Relaxed crystal structures

Hf3GeO8 (I-42m), relaxed in r2SCAN:
{"group": "I-42m", "cell": {"a": 4.984, "c": 10.442}, "sites": [["Hf", "2a", 0, 0, 0], ["Hf", "4d", 0, 0.5, 0.25], ["Ge", "2b", 0, 0, 0.5], ["O", "8i", 0.1966, 0.1966, 0.1599], ["O", "8i", 0.2148, 0.2148, 0.4113]]}

BaHf(BO3)2 (R-3c), relaxed in r2SCAN:
{"group": "R-3c", "cell": {"a": 5.155, "c": 33.952}, "sites": [["Ba", "6a", 0, 0, 0.25], ["Hf", "6b", 0, 0, 0], ["B", "12c", 0, 0, 0.1312], ["O", "36f", 0.0334, 0.4593, 0.2971]]}

K2HfO3 (P63/mcm), relaxed in r2SCAN:
{"group": "P6_3/mcm", "cell": {"a": 5.83, "c": 12.327}, "sites": [["K", "2b", 0, 0, 0], ["K", "6g", 0.3111, 0, 0.25], ["Hf", "4d", "1/3", "2/3", 0], ["O", "12k", 0.399, 0, 0.5945]]}

Sr2HfO4 (P42/ncm), relaxed in r2SCAN:
{"group": "P4_2/ncm", "origin": 2, "cell": {"a": 5.821, "c": 12.575}, "sites": [["Sr", "8i", 0.0139, 0.0139, 0.1483], ["Hf", "4c", 0, 0, 0.5], ["O", "4a", 0.75, 0.25, 0], ["O", "4e", 0.25, 0.25, 0.4736], ["O", "8i", 0.0444, 0.0444, 0.6636]]}
